Relaxed surfaces of Si3Cu12S8 (Fm-3m)

Miller indices refer to the conventional cell with roughly a = 13.6 Å. A slab's termination, or an adsorbate's site, needn't be the most stable one. Unless it was free, the lattice is the bulk crystal's, which may come from another functional.

A (111) slab (24 Cu, 16 S and 6 Si atoms), relaxed in r2SCAN with the first 16 atoms held:
46
Lattice="9.6675 0 0 -4.8338 8.3723 0 0 0 29.5671" pbc="T T F"
S 4.834 0.761 12.092
S 3.076 3.806 12.092
S 6.592 3.806 12.092
Si 4.834 2.791 12.81
Cu -1.263 4.852 12.899
Cu 1.263 4.852 12.899
Cu 0 7.04 12.899
S 0 5.582 14.604
S 4.834 2.791 14.963
Cu 4.834 1.332 16.668
Cu 3.571 3.52 16.668
Cu 6.097 3.52 16.668
Si 0 5.582 16.757
S -1.758 4.566 17.475
S 1.758 4.566 17.475
S 0 7.612 17.475
S 0 5.582 7.24
Si 0 0 8.52
Cu 0 3.988 8.679
Cu -1.38 6.378 8.679
Cu 1.38 6.378 8.679
S 0 1.993 9.669
S -3.108 7.376 9.669
S 3.108 7.376 9.669
Cu -1.258 3.403 10.837
Cu 1.258 3.403 10.837
Cu -2.515 5.582 10.837
Si 0 5.582 10.844
Cu 2.515 5.582 10.837
Cu -1.258 7.76 10.837
Cu 1.258 7.76 10.837
Cu 3.576 0.613 18.73
Cu 6.091 0.613 18.73
Cu 2.319 2.791 18.73
Si 4.834 2.791 18.724
Cu 7.349 2.791 18.73
Cu 3.576 4.969 18.73
Cu 6.091 4.969 18.73
S 1.726 0.996 19.898
S 7.942 0.996 19.898
S 4.834 6.379 19.898
Cu 3.454 1.994 20.888
Cu 6.214 1.994 20.888
Cu 4.834 4.385 20.888
Si 0 0 21.047
S 4.834 2.791 22.327

A (100) slab (24 Cu, 16 S and 6 Si atoms), relaxed in r2SCAN with the first 19 atoms held:
46
Lattice="9.6675 0 0 0 9.6675 0 0 0 26.0258" pbc="T T F"
Cu 3.571 3.571 10.334
Cu 6.097 3.571 10.334
Cu 3.571 6.097 10.334
Cu 6.097 6.097 10.334
Cu 4.834 2.308 12.12
Cu 2.308 4.834 12.12
Si 4.834 4.834 12.12
Cu 7.36 4.834 12.12
Cu 4.834 7.36 12.12
Cu 3.571 3.571 13.906
Cu 6.097 3.571 13.906
Cu 3.571 6.097 13.906
Cu 6.097 6.097 13.906
S 4.834 1.758 14.295
S 1.758 4.834 14.295
S 7.909 4.834 14.295
S 4.834 7.909 14.295
Si 4.834 0 15.538
Si 0 4.834 15.538
S 3.016 0 7.528
S 6.652 0 7.528
S 0 3.016 7.528
S 0 6.652 7.528
Cu 1.629 1.629 7.91
Cu 8.039 1.629 7.91
Cu 1.629 8.039 7.91
Cu 8.039 8.039 7.91
Si 4.834 0 8.706
Si 0 4.834 8.706
S 4.834 1.771 9.948
S 1.771 4.834 9.948
S 7.896 4.834 9.948
S 4.834 7.896 9.948
Cu 1.454 1.454 16.748
Cu 8.213 1.454 16.748
Cu 1.454 8.213 16.748
Cu 8.213 8.213 16.748
S 3.081 0 16.82
S 6.586 0 16.82
S 0 3.081 16.82
S 0 6.586 16.82
Cu 1.763 0 18.781
Cu 7.904 0 18.781
Cu 0 1.763 18.781
Cu 0 7.904 18.781
Si 0 0 20.204

A (110) slab (36 Cu, 24 S and 9 Si atoms), relaxed in r2SCAN with the first 37 atoms held:
69
Lattice="9.6675 0 0 0 13.6719 0 0 0 29.9586" pbc="T T F"
Cu 1.263 1.786 11.409
Cu 8.404 1.786 11.409
Cu 1.263 11.886 11.409
Cu 8.404 11.886 11.409
S 4.834 4.661 11.904
S 4.834 9.011 11.904
Cu 4.834 6.836 12.453
Cu 0 0 12.672
S 0 2.175 13.221
S 0 11.497 13.221
Cu 3.571 5.05 13.716
Cu 6.097 5.05 13.716
Cu 3.571 8.622 13.716
Cu 6.097 8.622 13.716
Si 0 3.418 14.979
S 1.758 4.661 14.979
S 7.909 4.661 14.979
Cu 2.308 6.836 14.979
Si 4.834 6.836 14.979
Cu 7.36 6.836 14.979
S 1.758 9.011 14.979
S 7.909 9.011 14.979
Si 0 10.254 14.979
Cu 3.571 5.05 16.242
Cu 6.097 5.05 16.242
Cu 3.571 8.622 16.242
Cu 6.097 8.622 16.242
S 0 2.175 16.738
S 0 11.497 16.738
Cu 0 0 17.287
Cu 4.834 6.836 17.505
S 4.834 4.661 18.055
S 4.834 9.011 18.055
Cu 1.263 1.786 18.55
Cu 8.404 1.786 18.55
Cu 1.263 11.886 18.55
Cu 8.404 11.886 18.55
S 0 2.142 7.296
S 0 11.53 7.296
Cu 0 0 7.731
Cu 1.462 2.049 8.848
Cu 8.205 2.049 8.848
Cu 1.462 11.623 8.848
Cu 8.205 11.623 8.848
Si 4.834 3.617 9.856
Si 4.834 10.055 9.856
Cu 2.389 0 10.087
Cu 7.279 0 10.087
Si 0 0 10.207
S 3.134 2.131 10.259
S 6.533 2.131 10.259
S 3.134 11.541 10.259
S 6.533 11.541 10.259
S 3.134 2.131 19.7
S 6.533 2.131 19.7
S 3.134 11.541 19.7
S 6.533 11.541 19.7
Si 0 0 19.751
Cu 2.389 0 19.872
Cu 7.279 0 19.872
Si 4.834 3.617 20.102
Si 4.834 10.055 20.102
Cu 1.462 2.049 21.111
Cu 8.205 2.049 21.111
Cu 1.462 11.623 21.111
Cu 8.205 11.623 21.111
Cu 0 0 22.228
S 0 2.142 22.662
S 0 11.53 22.662

A (331) slab (48 Cu, 32 S and 12 Si atoms), relaxed in r2SCAN with the first 56 atoms held:
92
Lattice="9.6675 0 0 4.8338 21.0698 0 0 0 30.5346" pbc="T T F"
Si 9.668 19.961 11.347
Cu 1.263 4.246 11.382
Cu 8.404 4.246 11.382
Cu 3.571 11.429 12.06
Cu 6.097 11.429 12.06
Cu 1.263 0.769 12.202
Cu 8.404 0.769 12.202
Cu 3.571 7.952 12.879
Cu 6.097 7.952 12.879
Si 9.668 13.307 12.915
Cu 9.668 2.797 13.021
S 9.668 5.04 13.057
S 7.909 12.097 13.2
S 11.426 12.097 13.2
S 9.668 19.154 13.343
Cu 2.308 9.98 13.699
Si 4.834 9.98 13.699
Cu 7.36 9.98 13.699
S 9.668 0.807 14.055
S 7.909 7.864 14.198
S 11.426 7.864 14.198
S 9.668 14.921 14.341
Cu 9.668 17.164 14.377
Si 9.668 6.654 14.483
Cu 3.571 12.009 14.519
Cu 6.097 12.009 14.519
Cu 8.404 19.192 15.196
Cu 10.931 19.192 15.196
Cu 3.571 8.532 15.338
Cu 6.097 8.532 15.338
Cu 8.404 15.715 16.016
Cu 10.931 15.715 16.016
Si 0 0 16.051
Cu 4.834 10.56 16.158
S 4.834 12.803 16.194
S 6.592 19.86 16.337
S 12.743 19.86 16.337
S 9.668 5.847 16.48
Cu 7.141 17.743 16.836
Si 9.668 17.743 16.836
Cu 12.194 17.743 16.836
S 4.834 8.569 17.191
S 6.592 15.626 17.334
S 12.743 15.626 17.334
S 9.668 1.613 17.478
Cu 9.668 3.856 17.513
Si 4.834 14.416 17.62
Cu 8.404 19.771 17.655
Cu 10.931 19.771 17.655
Cu 8.404 5.885 18.333
Cu 10.931 5.885 18.333
Cu 8.404 16.294 18.475
Cu 10.931 16.294 18.475
Cu 1.263 2.407 19.153
Cu 8.404 2.407 19.153
Si 4.834 7.763 19.188
S 9.377 3.223 7.361
Cu 8.902 1.369 8.423
Cu 7.962 3.819 8.843
S 13.447 20.304 8.847
Cu 1.15 3.609 8.92
Si 4.791 5.621 9.456
Cu 5.512 21.012 9.978
S 3.027 4.196 10.051
S 6.445 4.295 10.32
S 4.834 11.278 10.3
Cu 11.926 20.712 10.322
Cu 2.429 2.069 10.461
Cu 7.207 2.146 10.583
Si 9.62 2.226 10.645
S 7.653 20.972 10.841
Cu 4.811 9.238 10.974
S 4.808 7.06 11.284
S 6.053 0.702 11.949
S 3.614 5.952 18.586
S 9.694 20.663 19.251
Cu 9.691 18.485 19.561
S 6.848 6.751 19.693
Si 9.715 4.427 19.89
Cu 2.46 4.508 19.952
Cu 7.239 4.584 20.074
S 3.222 2.359 20.214
Cu 2.575 7.012 20.213
S 9.667 16.445 20.235
S 6.641 2.458 20.484
Cu 8.989 6.712 20.557
Si 4.877 1.033 21.078
Cu 8.517 3.045 21.615
Cu 1.706 2.835 21.691
S 10.722 7.42 21.688
Cu 10.433 5.285 22.112
S 9.958 3.431 23.174

A (331) slab (48 Cu, 32 S and 12 Si atoms), relaxed in r2SCAN with the first 56 atoms held:
92
Lattice="9.6675 0 0 4.8338 21.0698 0 0 0 30.5346" pbc="T T F"
Si 9.668 19.961 11.347
Cu 1.263 4.246 11.382
Cu 8.404 4.246 11.382
Cu 3.571 11.429 12.06
Cu 6.097 11.429 12.06
Cu 1.263 0.769 12.202
Cu 8.404 0.769 12.202
Cu 3.571 7.952 12.879
Cu 6.097 7.952 12.879
Si 9.668 13.307 12.915
Cu 9.668 2.797 13.021
S 9.668 5.04 13.057
S 7.909 12.097 13.2
S 11.426 12.097 13.2
S 9.668 19.154 13.343
Cu 2.308 9.98 13.699
Si 4.834 9.98 13.699
Cu 7.36 9.98 13.699
S 9.668 0.807 14.055
S 7.909 7.864 14.198
S 11.426 7.864 14.198
S 9.668 14.921 14.341
Cu 9.668 17.164 14.377
Si 9.668 6.654 14.483
Cu 3.571 12.009 14.519
Cu 6.097 12.009 14.519
Cu 8.404 19.192 15.196
Cu 10.931 19.192 15.196
Cu 3.571 8.532 15.338
Cu 6.097 8.532 15.338
Cu 8.404 15.715 16.016
Cu 10.931 15.715 16.016
Si 0 0 16.051
Cu 4.834 10.56 16.158
S 4.834 12.803 16.194
S 6.592 19.86 16.337
S 12.743 19.86 16.337
S 9.668 5.847 16.48
Cu 7.141 17.743 16.836
Si 9.668 17.743 16.836
Cu 12.194 17.743 16.836
S 4.834 8.569 17.191
S 6.592 15.626 17.334
S 12.743 15.626 17.334
S 9.668 1.613 17.478
Cu 9.668 3.856 17.513
Si 4.834 14.416 17.62
Cu 8.404 19.771 17.655
Cu 10.931 19.771 17.655
Cu 8.404 5.885 18.333
Cu 10.931 5.885 18.333
Cu 8.404 16.294 18.475
Cu 10.931 16.294 18.475
Cu 1.263 2.407 19.153
Cu 8.404 2.407 19.153
Si 4.834 7.763 19.188
S 9.419 3.153 7.333
Cu 8.912 1.324 8.424
Cu 8.003 3.781 8.8
Cu 1.152 3.572 8.92
S 13.43 20.273 8.878
Si 4.782 5.625 9.47
S 3.017 4.201 10.038
Cu 5.492 20.977 10.012
S 6.486 4.318 10.247
S 4.834 11.276 10.299
Cu 11.908 20.71 10.344
Cu 2.451 2.073 10.485
Cu 7.207 2.16 10.595
Si 9.623 2.219 10.649
S 7.651 20.966 10.851
Cu 4.811 9.237 10.983
S 4.808 7.051 11.29
S 6.046 0.723 11.96
S 3.622 5.93 18.575
S 9.694 20.672 19.245
Cu 9.69 18.487 19.551
S 6.85 6.757 19.684
Si 9.712 4.434 19.885
Cu 2.461 4.494 19.94
Cu 7.217 4.581 20.05
Cu 2.593 7.013 20.191
S 9.667 16.447 20.235
S 3.181 2.336 20.287
S 6.65 2.452 20.497
Cu 9.009 6.746 20.523
Si 4.885 1.029 21.065
Cu 8.516 3.082 21.615
Cu 1.665 2.873 21.735
S 10.739 7.45 21.657
Cu 10.423 5.329 22.111
S 9.916 3.5 23.202
